Relaxed point defects in ScIn3Cu4Si4S16 (P-4)

Each is one defect in a periodic cell, named by the atoms that it adds and removes. Nearby atoms may have rearranged, and its site needn't be the most stable one. Unless it was free, the lattice is the bulk crystal's, which may come from another functional.

In in place of one Cu atom (Cu7In7S32Sc2Si8, charge +1, atomic moments summing to 0.7 μB), relaxed in r2SCAN:
56
Lattice="-7.9306 -7.9306 0 7.9306 -7.9306 0 0 -7.9306 9.7312" pbc="T T T"
In -3.972 -11.901 0.018
Sc 7.928 -7.936 0.007
Cu 0.025 -11.885 0.059
Cu -0.057 -3.967 0.059
S 5.818 -7.698 1.241
S -1.873 -12.015 1.347
S -5.835 -8.168 1.259
S 2.079 -8.002 1.263
S -2.082 -7.819 1.253
S 1.858 -3.862 1.341
S 1.909 -11.691 1.39
S -1.928 -4.147 1.4
Si -2.011 -13.864 2.407
Si -5.933 -9.946 2.405
Si 1.985 -9.8 2.372
Si -2.033 -6.038 2.38
S 3.971 -14.059 3.333
S 3.873 -9.751 3.382
S 0.163 -17.737 3.498
S -0.173 -13.998 3.494
S -3.821 -13.734 3.529
S -4.122 -10.073 3.524
S 0.184 -9.746 3.512
S -0.247 -6.091 3.545
Cu -0.002 -15.864 4.829
In -7.824 -11.908 4.805
In -0.106 -11.875 4.769
In 4.073 -11.915 4.82
Cu -3.957 -11.898 4.876
In -3.976 -8.062 4.939
Cu -0.005 -7.926 4.897
In -3.943 -15.738 4.959
S -1.815 -16.078 6.207
S 1.832 -15.653 6.189
S -5.799 -12.059 6.204
S -2.112 -11.757 6.202
S -1.863 -8.093 6.232
S 1.863 -7.762 6.228
S 1.91 -11.968 6.269
S 6.135 -11.865 6.445
Si -5.931 -13.865 7.329
Si 1.913 -13.845 7.315
Si -1.993 -9.936 7.314
Si -1.87 -17.865 7.374
S -3.764 -17.778 8.346
S 3.785 -13.944 8.326
S 4.089 -17.738 8.373
S -4.083 -13.999 8.391
S 0.116 -13.74 8.419
S 0.236 -21.696 8.494
S -0.078 -17.924 8.494
S -0.22 -10.033 8.469
Cu -3.967 -15.9 9.683
Sc 0.004 -15.812 9.715
Cu 3.946 -15.827 9.659
In -3.974 -11.896 9.715

In in place of one Si atom (Cu8In7S32Sc2Si7, charge -1), loosely relaxed in r2SCAN:
56
Lattice="-7.9306 -7.9306 0 7.9306 -7.9306 0 0 -7.9306 9.7312" pbc="T T T"
Sc -0.003 -15.84 0.05
In -3.963 -11.911 0.022
Cu 0.008 -3.949 0.028
S 1.995 -7.834 1.111
S -1.868 -12.053 1.346
S 1.883 -12.054 1.281
S -5.824 -8.117 1.321
S -2.057 -7.718 1.256
S 5.81 -7.693 1.269
S -1.886 -4.128 1.318
S 1.881 -3.831 1.37
Si -5.916 -9.918 2.446
In 1.966 -9.893 2.402
Si -1.986 -5.948 2.425
Si -2.017 -13.869 2.461
S 0.179 -17.727 3.534
S -0.205 -13.984 3.58
S -3.819 -13.775 3.588
S 4.138 -13.753 3.551
S -4.099 -10.029 3.553
S 4.107 -9.96 3.56
S -0.146 -9.813 3.593
S -0.178 -6.072 3.556
Cu 4.04 -11.829 4.848
In -3.87 -15.892 4.932
Cu -0.002 -15.868 4.889
Cu -3.951 -11.885 4.897
In -0.072 -11.851 4.91
Cu -0.066 -7.957 4.9
In -3.938 -7.919 4.87
In -0.005 -3.973 4.869
S 2.122 -12 6.096
S 1.876 -7.795 6.132
S 1.886 -15.651 6.196
S -5.835 -12.071 6.195
S 5.868 -11.793 6.243
S -1.783 -16.031 6.33
S -2.143 -11.768 6.302
S -1.907 -8.077 6.29
Si 2.013 -13.785 7.238
Si -1.936 -17.906 7.348
Si -5.95 -13.922 7.252
Si -2.027 -9.921 7.357
S 0.157 -21.794 8.34
S -4.103 -14.05 8.308
S 3.861 -13.915 8.298
S 0.202 -13.66 8.325
S -3.796 -17.761 8.397
S -0.168 -18.024 8.502
S 4.089 -17.743 8.455
S -0.213 -9.985 8.477
Sc -0.018 -15.786 9.568
Cu 0.004 -19.964 9.726
Cu -3.962 -15.867 9.717
Cu 3.934 -15.774 9.668
In -4.006 -11.978 9.705
